Relaxed structures: Pm-3m NbRh3(110) on P63/mmc BN(0001)

4 cells of NbRh3(110) on 15 of BN(0001), with [001] along [11-20]; the film is strained by −0.8% and −2.8% in the plane and +1.7% along its normal. The learned potential PET-MAD placed the film on the substrate, for up to three pairs of terminations. DFT then relaxed up to 6 Å on each side of the interface, with the rest of the substrate held and the rest of the film rigid, and the same atoms of each slab alone.

The interface (90 B, 90 N, 20 Nb and 60 Rh atoms), relaxed in r2SCAN+rVV10:
260
Lattice="-7.5069 0 0 3.7534 -10.8352 0 0 0 46.08" pbc="T T F"
N -2.486 -10.113 6.841
N 0.016 -10.113 6.841
N 2.519 -10.113 6.841
B -3.737 -9.39 6.841
B -1.235 -9.39 6.841
B 1.268 -9.39 6.841
N -3.737 -7.946 6.841
N -1.235 -7.946 6.841
N 1.268 -7.946 6.841
B -4.988 -7.223 6.841
B -2.486 -7.223 6.841
B 0.017 -7.223 6.841
N -4.988 -5.779 6.841
N -2.486 -5.779 6.841
N 0.016 -5.779 6.841
B -3.737 -5.056 6.841
B -1.235 -5.056 6.841
B 1.268 -5.056 6.841
N -6.239 -3.611 6.841
N -3.737 -3.611 6.841
N -1.235 -3.611 6.841
B -4.988 -2.889 6.841
B -2.486 -2.889 6.841
B 0.017 -2.889 6.841
N -4.988 -1.444 6.841
N -2.486 -1.444 6.841
N 0.016 -1.444 6.841
B -6.239 -0.722 6.841
B -3.737 -0.722 6.841
B -1.234 -0.722 6.841
B -2.512 -10.122 10.164
B -0.01 -10.122 10.164
B 2.493 -10.122 10.164
N -3.763 -9.4 10.164
N -1.261 -9.4 10.164
N 1.241 -9.4 10.164
B -3.763 -7.955 10.164
B -1.261 -7.955 10.164
B 1.242 -7.955 10.164
N -2.512 -7.233 10.164
N -0.01 -7.233 10.164
N 2.493 -7.233 10.164
B -5.014 -5.788 10.164
B -2.512 -5.788 10.164
B -0.01 -5.788 10.164
N -3.763 -5.066 10.164
N -1.261 -5.066 10.164
N 1.241 -5.066 10.164
B -3.763 -3.621 10.164
B -1.261 -3.621 10.164
B 1.242 -3.621 10.164
N -5.014 -2.898 10.164
N -2.512 -2.898 10.164
N -0.01 -2.898 10.164
B -5.014 -1.454 10.164
B -2.512 -1.454 10.164
B -0.01 -1.454 10.164
N -6.266 -0.732 10.164
N -3.763 -0.732 10.164
N -1.261 -0.732 10.164
N -2.502 -10.113 13.533
N 0 -10.113 13.533
N 2.502 -10.113 13.533
B -3.753 -9.39 13.533
B -1.251 -9.39 13.533
B 1.251 -9.39 13.533
N -3.753 -7.946 13.533
N -1.251 -7.946 13.533
N 1.251 -7.946 13.533
B -2.502 -7.223 13.533
B 0 -7.223 13.533
B 2.502 -7.223 13.533
N -5.005 -5.779 13.533
N -2.502 -5.779 13.533
N 0 -5.779 13.533
B -3.753 -5.056 13.533
B -1.251 -5.056 13.533
B 1.251 -5.056 13.533
N -3.753 -3.612 13.533
N -1.251 -3.612 13.533
N 1.251 -3.612 13.533
B -5.005 -2.889 13.533
B -2.502 -2.889 13.533
B 0 -2.889 13.533
N -5.005 -1.445 13.533
N -2.502 -1.445 13.533
N 0 -1.445 13.533
B -6.256 -0.722 13.533
B -3.753 -0.722 13.533
B -1.251 -0.722 13.533
B -2.502 -10.113 16.768
B 0 -10.113 16.768
B 2.502 -10.113 16.768
N -3.753 -9.39 16.768
N -1.251 -9.39 16.768
N 1.251 -9.39 16.768
B -3.753 -7.946 16.768
B -1.251 -7.946 16.768
B 1.251 -7.946 16.768
N -2.502 -7.223 16.768
N 0 -7.223 16.768
N 2.502 -7.223 16.768
B -5.005 -5.779 16.768
B -2.502 -5.779 16.768
B 0 -5.779 16.768
N -3.753 -5.056 16.768
N -1.251 -5.056 16.768
N 1.251 -5.056 16.768
B -3.753 -3.612 16.768
B -1.251 -3.612 16.768
B 1.251 -3.612 16.768
N -5.005 -2.889 16.768
N -2.502 -2.889 16.768
N 0 -2.889 16.768
B -5.005 -1.445 16.768
B -2.502 -1.445 16.768
B 0 -1.445 16.768
N -6.256 -0.722 16.768
N -3.753 -0.722 16.768
N -1.251 -0.722 16.768
N -2.5 -10.107 20.075
N 0.002 -10.106 20.074
N 2.504 -10.106 20.068
B -3.751 -9.384 20.066
B -1.249 -9.384 20.07
B 1.253 -9.383 20.066
N -3.752 -7.939 20.059
N -1.251 -7.939 20.06
N 1.251 -7.938 20.059
B -5.003 -7.218 20.071
B -2.502 -7.216 20.068
B 0 -7.217 20.068
N -5.003 -5.772 20.091
N -2.501 -5.771 20.084
N 0.002 -5.772 20.085
B -3.752 -5.05 20.096
B 1.252 -5.05 20.096
B -1.249 -5.049 20.094
N -6.254 -3.606 20.117
N -3.753 -3.605 20.116
N -1.249 -3.604 20.105
B -5.004 -2.882 20.117
B -2.501 -2.883 20.109
B 0.002 -2.882 20.11
N -5.003 -1.437 20.114
N -2.502 -1.439 20.101
N 0.001 -1.438 20.102
B -6.256 -0.715 20.095
B -3.751 -0.715 20.094
B -1.25 -0.715 20.092
B 2.495 -10.106 23.281
N -3.765 -9.383 23.264
N -1.259 -9.381 23.316
N 1.247 -9.384 23.263
B -3.758 -7.942 23.285
B -1.256 -7.943 23.282
B 1.248 -7.943 23.284
N -2.506 -7.224 23.279
N -0.005 -7.225 23.279
N 2.498 -7.223 23.299
N -1.258 -5.048 23.31
N -1.257 -0.717 23.299
B -2.511 -10.089 23.393
B -0.007 -10.089 23.394
B -2.497 -5.786 23.386
B -0.021 -5.787 23.388
B -1.258 -3.608 23.399
N -2.509 -2.886 23.43
N -0.008 -2.885 23.435
B -2.494 -1.445 23.442
B -0.018 -1.444 23.446
B -5.013 -5.797 23.496
N -3.757 -5.057 23.5
N 1.238 -5.056 23.504
B -3.756 -3.597 23.518
B 1.239 -3.597 23.521
N -5.012 -2.882 23.53
N -6.267 -0.711 23.507
N -3.751 -0.711 23.504
B -5.009 -1.445 23.562
Rh -3.279 -5.326 25.738
Rh 0.743 -5.331 25.738
Rh -6.777 -0.132 25.704
Rh -3.268 -0.139 25.707
Rh 2.491 -9.277 27.018
Rh -1.262 -9.216 27.029
Nb -5.021 -6.647 27.007
Nb -1.272 -6.587 27.041
Rh -1.258 -3.831 27.04
Nb -5.027 -1.249 27.046
Nb -1.265 -1.206 27.041
Rh -5.022 -3.796 27.08
Rh 0.619 -10.615 28.349
Rh -3.143 -10.614 28.353
Rh -3.141 -7.925 28.361
Rh 0.61 -7.92 28.357
Rh -3.135 -5.207 28.355
Rh 0.611 -5.208 28.361
Rh -3.124 -2.506 28.407
Rh 0.592 -2.508 28.419
Nb -1.264 -9.25 29.724
Nb 2.485 -9.253 29.711
Rh -5.018 -6.553 29.73
Rh -1.267 -6.555 29.726
Nb -1.268 -3.84 29.728
Rh -1.267 -1.124 29.74
Nb -5.017 -3.827 29.752
Rh -5.018 -1.125 29.752
Rh -3.144 -10.595 31.142
Rh 0.612 -10.595 31.143
Rh -3.144 -7.882 31.139
Rh 0.609 -7.882 31.139
Rh -3.142 -5.183 31.144
Rh 0.611 -5.182 31.144
Rh 0.606 -2.461 31.15
Rh -3.141 -2.459 31.15
Rh -1.267 -9.241 32.515
Rh 2.486 -9.241 32.515
Nb -5.021 -6.532 32.515
Nb -1.267 -6.532 32.515
Rh -5.021 -3.823 32.515
Rh -1.267 -3.823 32.515
Nb -5.021 -1.114 32.515
Nb -1.267 -1.114 32.515
Rh -3.144 -10.592 33.887
Rh 0.61 -10.592 33.887
Rh -3.144 -7.879 33.874
Rh 0.61 -7.879 33.874
Rh -3.144 -5.174 33.887
Rh 0.609 -5.174 33.887
Rh -3.144 -2.461 33.874
Rh 0.61 -2.461 33.874
Nb -1.268 -9.242 35.286
Nb 2.486 -9.242 35.286
Rh -5.021 -6.533 35.265
Rh -1.267 -6.533 35.265
Nb -5.021 -3.824 35.286
Nb -1.268 -3.824 35.286
Rh -5.021 -1.115 35.265
Rh -1.267 -1.115 35.265
Rh -3.143 -10.605 36.64
Rh 0.611 -10.605 36.64
Rh -3.144 -7.911 36.613
Rh 0.609 -7.911 36.613
Rh -3.143 -5.187 36.64
Rh 0.611 -5.187 36.64
Rh -3.144 -2.493 36.613
Rh 0.609 -2.493 36.613
Rh -1.267 -9.235 37.983
Rh 2.487 -9.235 37.983
Nb -5.02 -6.614 38.01
Nb -1.267 -6.614 38.01
Rh -5.02 -3.817 37.983
Rh -1.267 -3.817 37.983
Nb -5.02 -1.196 38.01
Nb -1.267 -1.196 38.01
Rh -3.138 -5.482 39.238
Rh 0.615 -5.482 39.238
Rh -6.892 -0.064 39.238
Rh -3.138 -0.064 39.238

The strained slab of Pm-3m NbRh3(110) alone (20 Nb and 60 Rh atoms), relaxed in r2SCAN+rVV10:
80
Lattice="-7.5069 0 0 3.7534 -10.8352 0 0 0 26.88" pbc="T T F"
Rh -3.148 -5.445 6.704
Rh 0.608 -5.448 6.704
Rh -6.9 -0.029 6.704
Rh -3.147 -0.029 6.704
Nb -5.027 -6.62 7.94
Nb -1.275 -6.619 7.94
Nb -5.028 -1.202 7.94
Nb -1.275 -1.202 7.94
Rh -1.263 -9.227 7.965
Rh 2.491 -9.227 7.965
Rh -5.016 -3.809 7.965
Rh -1.262 -3.81 7.965
Rh -3.139 -10.594 9.307
Rh 0.614 -10.594 9.307
Rh -3.143 -7.909 9.327
Rh 0.61 -7.908 9.327
Rh -3.139 -5.176 9.307
Rh 0.615 -5.176 9.307
Rh -3.143 -2.491 9.327
Rh 0.61 -2.491 9.327
Nb -1.267 -9.239 10.666
Nb 2.486 -9.239 10.666
Rh -5.021 -6.536 10.675
Rh -1.268 -6.536 10.674
Nb -5.02 -3.821 10.666
Nb -1.267 -3.821 10.666
Rh -5.021 -1.119 10.674
Rh -1.268 -1.119 10.674
Rh -3.143 -10.582 12.074
Rh 0.61 -10.582 12.074
Rh -3.145 -7.864 12.077
Rh 0.608 -7.864 12.076
Rh -3.143 -5.164 12.074
Rh 0.61 -5.164 12.074
Rh -3.145 -2.447 12.076
Rh 0.608 -2.447 12.076
Rh -1.268 -9.226 13.444
Rh 2.486 -9.226 13.444
Nb -5.021 -6.518 13.444
Nb -1.268 -6.518 13.444
Rh -5.021 -3.809 13.444
Rh -1.268 -3.809 13.444
Nb -5.021 -1.1 13.444
Nb -1.268 -1.1 13.444
Rh -3.145 -10.578 14.816
Rh 0.609 -10.578 14.816
Rh -3.144 -7.865 14.803
Rh 0.609 -7.865 14.803
Rh -3.145 -5.16 14.816
Rh 0.609 -5.16 14.816
Rh -3.144 -2.447 14.803
Rh 0.609 -2.447 14.803
Nb -1.268 -9.227 16.214
Nb 2.485 -9.227 16.214
Rh -5.021 -6.519 16.194
Rh -1.268 -6.519 16.194
Nb -5.022 -3.81 16.214
Nb -1.268 -3.81 16.214
Rh -5.021 -1.101 16.194
Rh -1.268 -1.101 16.194
Rh -3.145 -7.897 17.542
Rh 0.608 -7.897 17.542
Rh -3.145 -2.479 17.542
Rh 0.608 -2.479 17.542
Rh -3.143 -10.591 17.569
Rh 0.61 -10.591 17.569
Rh -3.143 -5.173 17.569
Rh 0.61 -5.173 17.569
Rh -1.267 -9.221 18.911
Rh 2.486 -9.221 18.911
Nb -5.021 -6.6 18.939
Nb -1.268 -6.6 18.939
Rh -5.021 -3.803 18.911
Rh -1.268 -3.803 18.911
Nb -5.021 -1.182 18.939
Nb -1.268 -1.182 18.939
Rh -3.139 -5.468 20.166
Rh 0.614 -5.468 20.166
Rh -6.892 -0.05 20.166
Rh -3.139 -0.05 20.166
